Relaxed structures from a DFT study of CH3CH2CH3 adsorbed on Si-terminated TaSi2(10-12)

They can include metastable forms and reference structures, such as a clean host or a free molecule. Learned potentials proposed many of the starting structures, and made any amorphous part.

A slab (C3H8Si60Ta27), relaxed in rev-vdW-DF2 with the first 45 atoms held:
98
Lattice="14.3049 0 0 -4.6427 10.6756 0 0 0 25" pbc="T T F"
Si 10.787 1.638 6
Si 6.519 2.264 6.038
Si -0.298 5.197 6
Si 9.74 5.822 6.038
Si 2.923 8.755 6
Si -1.344 9.381 6.038
Si 13.721 0.529 6.488
Si 2.636 4.087 6.488
Si 5.857 7.646 6.488
Ta 8.317 0.564 6.88
Si 4.068 1.101 6.86
Ta 11.538 4.123 6.88
Si 7.289 4.66 6.86
Ta 0.454 7.681 6.88
Si 10.509 8.218 6.86
Ta 0.257 3.004 7.31
Ta 3.478 6.563 7.31
Ta 6.698 10.121 7.31
Ta 1.67 0.107 7.74
Ta 4.891 3.665 7.74
Ta 8.112 7.224 7.74
Si 9.069 3.049 7.759
Si -2.015 6.607 7.759
Si 1.205 10.166 7.759
Si 12.182 1.921 8.132
Si 1.098 5.48 8.132
Si 4.319 9.038 8.132
Si 6.761 2.045 8.581
Si 2.493 2.671 8.62
Si 9.981 5.604 8.581
Si 5.714 6.229 8.62
Si -1.103 9.162 8.581
Si 8.935 9.788 8.62
Si 9.695 0.936 9.069
Si -1.389 4.494 9.069
Si 1.831 8.053 9.069
Si 0.042 1.508 9.442
Si 3.263 5.067 9.442
Si 6.483 8.625 9.442
Ta 4.291 0.971 9.461
Ta 7.512 4.53 9.461
Ta 10.733 8.088 9.461
Ta 10.536 3.411 9.891
Ta -0.548 6.97 9.891
Ta 2.672 10.528 9.891
Ta 11.949 0.514 10.299
Si 5.046 3.442 10.312
Ta 0.865 4.073 10.302
Si 8.267 7 10.312
Ta 4.085 7.632 10.303
Si -2.817 10.559 10.312
Si 8.179 2.325 10.697
Si 11.4 5.884 10.698
Si 0.315 9.443 10.698
Si 12.777 3.083 11.176
Si 1.693 6.643 11.175
Si 4.913 10.2 11.174
Si 2.701 2.459 11.26
Si 5.922 6.017 11.257
Si 9.143 9.577 11.259
Si 5.649 1.36 11.713
Si 8.871 4.918 11.713
Si -2.215 8.477 11.714
Ta 0.287 1.41 12.023
Ta 3.509 4.969 12.023
Ta 6.729 8.528 12.021
Si 10.402 1.927 12.21
Si -0.682 5.485 12.211
Si 2.54 9.043 12.211
Ta 3.324 0.231 12.387
Ta 6.545 3.789 12.386
Ta 9.765 7.347 12.387
Ta 7.913 0.915 12.841
Ta 11.134 4.473 12.841
Ta 0.049 8.032 12.84
Si 12.207 0.263 12.938
Si 1.125 3.823 12.943
Si 4.35 7.383 12.945
Si 4.157 2.668 13.239
Si 7.374 6.225 13.234
Si -3.708 9.786 13.239
Si 12.76 2.638 13.578
Si 8.866 3.316 13.622
Si 1.678 6.202 13.576
Si -2.219 6.873 13.621
Si 4.902 9.764 13.577
Si 1.003 10.431 13.62
H 6.91 8.532 15.503
H 8.659 10.328 15.846
H 9.277 7.807 15.977
H 11.693 0.194 16.394
C 7.362 8.704 16.498
H 8.103 6.651 16.646
C 7.858 10.146 16.584
C 8.474 7.684 16.724
H 6.551 8.545 17.229
H 8.276 10.363 17.579
H 8.927 7.806 17.72

A slab (C3H8Si60Ta27), relaxed in rev-vdW-DF2 with the first 45 atoms held:
98
Lattice="14.3049 0 0 -4.6427 10.6756 0 0 0 25" pbc="T T F"
Si 10.787 1.638 6
Si 6.519 2.264 6.038
Si -0.298 5.197 6
Si 9.74 5.822 6.038
Si 2.923 8.755 6
Si -1.344 9.381 6.038
Si 13.721 0.529 6.488
Si 2.636 4.087 6.488
Si 5.857 7.646 6.488
Ta 8.317 0.564 6.88
Si 4.068 1.101 6.86
Ta 11.538 4.123 6.88
Si 7.289 4.66 6.86
Ta 0.454 7.681 6.88
Si 10.509 8.218 6.86
Ta 0.257 3.004 7.31
Ta 3.478 6.563 7.31
Ta 6.698 10.121 7.31
Ta 1.67 0.107 7.74
Ta 4.891 3.665 7.74
Ta 8.112 7.224 7.74
Si 9.069 3.049 7.759
Si -2.015 6.607 7.759
Si 1.205 10.166 7.759
Si 12.182 1.921 8.132
Si 1.098 5.48 8.132
Si 4.319 9.038 8.132
Si 6.761 2.045 8.581
Si 2.493 2.671 8.62
Si 9.981 5.604 8.581
Si 5.714 6.229 8.62
Si -1.103 9.162 8.581
Si 8.935 9.788 8.62
Si 9.695 0.936 9.069
Si -1.389 4.494 9.069
Si 1.831 8.053 9.069
Si 0.042 1.508 9.442
Si 3.263 5.067 9.442
Si 6.483 8.625 9.442
Ta 4.291 0.971 9.461
Ta 7.512 4.53 9.461
Ta 10.733 8.088 9.461
Ta 10.536 3.411 9.891
Ta -0.548 6.97 9.891
Ta 2.672 10.528 9.891
Ta 11.949 0.514 10.302
Si 5.047 3.442 10.312
Ta 0.865 4.073 10.298
Si 8.267 7.001 10.312
Ta 4.086 7.632 10.302
Si -2.817 10.559 10.312
Si 8.179 2.326 10.698
Si 11.399 5.884 10.697
Si 0.315 9.442 10.697
Si 12.777 3.084 11.173
Si 1.693 6.64 11.17
Si 4.914 10.201 11.175
Si 2.702 2.459 11.259
Si 5.922 6.018 11.259
Si 9.143 9.576 11.261
Si 5.648 1.36 11.715
Si 8.87 4.918 11.714
Si -2.215 8.477 11.714
Ta 0.288 1.411 12.021
Ta 3.508 4.969 12.023
Ta 6.729 8.528 12.023
Si 10.404 1.926 12.211
Si -0.681 5.484 12.21
Si 2.54 9.043 12.21
Ta 3.324 0.23 12.387
Ta 6.545 3.789 12.387
Ta 9.766 7.347 12.388
Ta 7.913 0.915 12.84
Ta 11.135 4.473 12.84
Ta 0.05 8.031 12.84
Si 12.211 0.266 12.945
Si 1.125 3.825 12.934
Si 4.346 7.382 12.944
Si 4.155 2.667 13.242
Si 7.377 6.226 13.239
Si -3.707 9.787 13.241
Si 12.767 2.646 13.575
Si 8.866 3.314 13.621
Si 1.689 6.212 13.571
Si -2.217 6.873 13.622
Si 4.899 9.761 13.577
Si 1.002 10.431 13.621
H 1.446 2.054 15.721
H 0.248 4.288 15.833
H 2.786 4.273 15.968
H -0.145 1.901 16.502
C 0.853 2.357 16.6
C 0.775 3.877 16.715
C 2.152 4.526 16.835
H 2.084 5.623 16.896
H 1.334 1.917 17.488
H 0.156 4.154 17.585
H 2.679 4.173 17.736

A slab (C3H8Si60Ta27), relaxed in rev-vdW-DF2 with the first 45 atoms held:
98
Lattice="14.3049 0 0 -4.6427 10.6756 0 0 0 25" pbc="T T F"
Si 10.787 1.638 6
Si 6.519 2.264 6.038
Si -0.298 5.197 6
Si 9.74 5.822 6.038
Si 2.923 8.755 6
Si -1.344 9.381 6.038
Si 13.721 0.529 6.488
Si 2.636 4.087 6.488
Si 5.857 7.646 6.488
Ta 8.317 0.564 6.88
Si 4.068 1.101 6.86
Ta 11.538 4.123 6.88
Si 7.289 4.66 6.86
Ta 0.454 7.681 6.88
Si 10.509 8.218 6.86
Ta 0.257 3.004 7.31
Ta 3.478 6.563 7.31
Ta 6.698 10.121 7.31
Ta 1.67 0.107 7.74
Ta 4.891 3.665 7.74
Ta 8.112 7.224 7.74
Si 9.069 3.049 7.759
Si -2.015 6.607 7.759
Si 1.205 10.166 7.759
Si 12.182 1.921 8.132
Si 1.098 5.48 8.132
Si 4.319 9.038 8.132
Si 6.761 2.045 8.581
Si 2.493 2.671 8.62
Si 9.981 5.604 8.581
Si 5.714 6.229 8.62
Si -1.103 9.162 8.581
Si 8.935 9.788 8.62
Si 9.695 0.936 9.069
Si -1.389 4.494 9.069
Si 1.831 8.053 9.069
Si 0.042 1.508 9.442
Si 3.263 5.067 9.442
Si 6.483 8.625 9.442
Ta 4.291 0.971 9.461
Ta 7.512 4.53 9.461
Ta 10.733 8.088 9.461
Ta 10.536 3.411 9.891
Ta -0.548 6.97 9.891
Ta 2.672 10.528 9.891
Ta 11.949 0.514 10.301
Si 5.046 3.442 10.312
Ta 0.865 4.073 10.302
Si 8.268 7 10.312
Ta 4.086 7.632 10.303
Si -2.817 10.559 10.312
Si 8.178 2.326 10.697
Si 11.399 5.884 10.698
Si 0.316 9.443 10.697
Si 12.777 3.084 11.176
Si 1.693 6.643 11.175
Si 4.913 10.2 11.172
Si 2.701 2.459 11.26
Si 5.922 6.017 11.258
Si 9.141 9.577 11.261
Si 5.649 1.36 11.713
Si 8.869 4.918 11.715
Si -2.212 8.476 11.71
Ta 0.287 1.41 12.023
Ta 3.509 4.97 12.023
Ta 6.729 8.528 12.02
Si 10.402 1.928 12.21
Si -0.682 5.485 12.211
Si 2.54 9.043 12.21
Ta 3.325 0.23 12.387
Ta 6.545 3.789 12.387
Ta 9.766 7.347 12.385
Ta 7.914 0.915 12.839
Ta 11.134 4.473 12.841
Ta 0.05 8.032 12.84
Si 12.202 0.265 12.942
Si 1.125 3.823 12.943
Si 4.35 7.383 12.945
Si 4.157 2.668 13.238
Si 7.375 6.229 13.238
Si -3.7 9.785 13.234
Si 12.76 2.639 13.579
Si 8.866 3.315 13.623
Si 1.678 6.202 13.576
Si -2.22 6.875 13.621
Si 4.903 9.765 13.573
Si 1.004 10.431 13.621
H 8.613 9.711 15.498
H 6.606 8.241 15.926
H 9.027 7.281 16.037
C 8.406 9.315 16.511
H 6.302 9.916 16.456
H 10.344 8.307 16.645
C 6.915 9.02 16.643
C 9.272 8.082 16.755
H 8.691 10.118 17.212
H 6.669 8.652 17.652
H 9.111 7.68 17.767

A slab (C3H8Si60Ta27), relaxed in rev-vdW-DF2 with the first 45 atoms held:
98
Lattice="14.3049 0 0 -4.6427 10.6756 0 0 0 25" pbc="T T F"
Si 10.787 1.638 6
Si 6.519 2.264 6.038
Si -0.298 5.197 6
Si 9.74 5.822 6.038
Si 2.923 8.755 6
Si -1.344 9.381 6.038
Si 13.721 0.529 6.488
Si 2.636 4.087 6.488
Si 5.857 7.646 6.488
Ta 8.317 0.564 6.88
Si 4.068 1.101 6.86
Ta 11.538 4.123 6.88
Si 7.289 4.66 6.86
Ta 0.454 7.681 6.88
Si 10.509 8.218 6.86
Ta 0.257 3.004 7.31
Ta 3.478 6.563 7.31
Ta 6.698 10.121 7.31
Ta 1.67 0.107 7.74
Ta 4.891 3.665 7.74
Ta 8.112 7.224 7.74
Si 9.069 3.049 7.759
Si -2.015 6.607 7.759
Si 1.205 10.166 7.759
Si 12.182 1.921 8.132
Si 1.098 5.48 8.132
Si 4.319 9.038 8.132
Si 6.761 2.045 8.581
Si 2.493 2.671 8.62
Si 9.981 5.604 8.581
Si 5.714 6.229 8.62
Si -1.103 9.162 8.581
Si 8.935 9.788 8.62
Si 9.695 0.936 9.069
Si -1.389 4.494 9.069
Si 1.831 8.053 9.069
Si 0.042 1.508 9.442
Si 3.263 5.067 9.442
Si 6.483 8.625 9.442
Ta 4.291 0.971 9.461
Ta 7.512 4.53 9.461
Ta 10.733 8.088 9.461
Ta 10.536 3.411 9.891
Ta -0.548 6.97 9.891
Ta 2.672 10.528 9.891
Ta 11.949 0.514 10.299
Si 5.047 3.442 10.312
Ta 0.865 4.073 10.302
Si 8.267 7 10.312
Ta 4.086 7.631 10.302
Si -2.817 10.559 10.312
Si 8.179 2.326 10.697
Si 11.399 5.884 10.697
Si 0.316 9.443 10.698
Si 12.777 3.082 11.173
Si 1.693 6.643 11.175
Si 4.913 10.201 11.173
Si 2.701 2.459 11.259
Si 5.923 6.018 11.26
Si 9.143 9.576 11.259
Si 5.649 1.36 11.714
Si 8.87 4.918 11.714
Si -2.214 8.477 11.713
Ta 0.288 1.41 12.022
Ta 3.509 4.969 12.023
Ta 6.729 8.528 12.021
Si 10.403 1.925 12.211
Si -0.681 5.485 12.21
Si 2.541 9.043 12.21
Ta 3.324 0.23 12.387
Ta 6.545 3.789 12.387
Ta 9.766 7.347 12.386
Ta 7.914 0.915 12.84
Ta 11.134 4.472 12.841
Ta 0.05 8.032 12.84
Si 12.21 0.265 12.935
Si 1.126 3.823 12.944
Si 4.349 7.381 12.945
Si 4.156 2.668 13.239
Si 7.377 6.227 13.24
Si -3.706 9.783 13.239
Si 12.769 2.647 13.575
Si 8.866 3.314 13.622
Si 1.677 6.201 13.577
Si -2.219 6.873 13.621
Si 4.901 9.761 13.574
Si 1.003 10.431 13.62
H 7.683 8.836 15.678
H 13.898 0.222 15.864
H 11.374 0.502 15.871
H 6.129 8.836 16.547
C 7.173 9.185 16.591
C 11.902 0.029 16.72
C 13.344 0.529 16.767
H 13.395 1.627 16.837
H 7.655 8.687 17.448
H 13.88 0.112 17.634
H 11.364 0.357 17.626

A slab (C3H8Si60Ta27), relaxed in rev-vdW-DF2 with the first 45 atoms held:
98
Lattice="14.3049 0 0 -4.6427 10.6756 0 0 0 25" pbc="T T F"
Si 10.787 1.638 6
Si 6.519 2.264 6.038
Si -0.298 5.197 6
Si 9.74 5.822 6.038
Si 2.923 8.755 6
Si -1.344 9.381 6.038
Si 13.721 0.529 6.488
Si 2.636 4.087 6.488
Si 5.857 7.646 6.488
Ta 8.317 0.564 6.88
Si 4.068 1.101 6.86
Ta 11.538 4.123 6.88
Si 7.289 4.66 6.86
Ta 0.454 7.681 6.88
Si 10.509 8.218 6.86
Ta 0.257 3.004 7.31
Ta 3.478 6.563 7.31
Ta 6.698 10.121 7.31
Ta 1.67 0.107 7.74
Ta 4.891 3.665 7.74
Ta 8.112 7.224 7.74
Si 9.069 3.049 7.759
Si -2.015 6.607 7.759
Si 1.205 10.166 7.759
Si 12.182 1.921 8.132
Si 1.098 5.48 8.132
Si 4.319 9.038 8.132
Si 6.761 2.045 8.581
Si 2.493 2.671 8.62
Si 9.981 5.604 8.581
Si 5.714 6.229 8.62
Si -1.103 9.162 8.581
Si 8.935 9.788 8.62
Si 9.695 0.936 9.069
Si -1.389 4.494 9.069
Si 1.831 8.053 9.069
Si 0.042 1.508 9.442
Si 3.263 5.067 9.442
Si 6.483 8.625 9.442
Ta 4.291 0.971 9.461
Ta 7.512 4.53 9.461
Ta 10.733 8.088 9.461
Ta 10.536 3.411 9.891
Ta -0.548 6.97 9.891
Ta 2.672 10.528 9.891
Ta 11.949 0.515 10.302
Si 5.047 3.442 10.312
Ta 0.865 4.073 10.303
Si 8.267 7 10.312
Ta 4.085 7.631 10.3
Si -2.817 10.559 10.312
Si 8.179 2.326 10.697
Si 11.4 5.884 10.697
Si 0.315 9.443 10.697
Si 12.777 3.084 11.175
Si 1.692 6.642 11.172
Si 4.914 10.201 11.176
Si 2.701 2.459 11.258
Si 5.921 6.019 11.261
Si 9.142 9.576 11.26
Si 5.649 1.359 11.715
Si 8.872 4.917 11.711
Si -2.214 8.477 11.714
Ta 0.288 1.411 12.023
Ta 3.508 4.969 12.019
Ta 6.728 8.527 12.024
Si 10.402 1.926 12.211
Si -0.681 5.484 12.21
Si 2.538 9.045 12.21
Ta 3.324 0.231 12.387
Ta 6.546 3.788 12.384
Ta 9.766 7.347 12.387
Ta 7.913 0.914 12.84
Ta 11.134 4.473 12.84
Ta 0.05 8.032 12.839
Si 12.21 0.264 12.944
Si 1.129 3.825 12.945
Si 4.339 7.382 12.942
Si 4.153 2.671 13.237
Si 7.384 6.226 13.235
Si -3.707 9.785 13.238
Si 12.762 2.643 13.577
Si 8.865 3.316 13.621
Si 1.683 6.206 13.574
Si -2.217 6.873 13.621
Si 4.897 9.757 13.579
Si 1.003 10.432 13.623
H 5.276 5.962 15.481
H 3.312 4.443 15.938
H 5.761 3.546 16.02
C 5.094 5.565 16.497
H 2.974 6.11 16.476
H 7.059 4.609 16.603
C 5.996 4.356 16.731
C 3.613 5.23 16.651
H 5.367 6.376 17.194
H 5.862 3.952 17.747
H 3.393 4.855 17.663
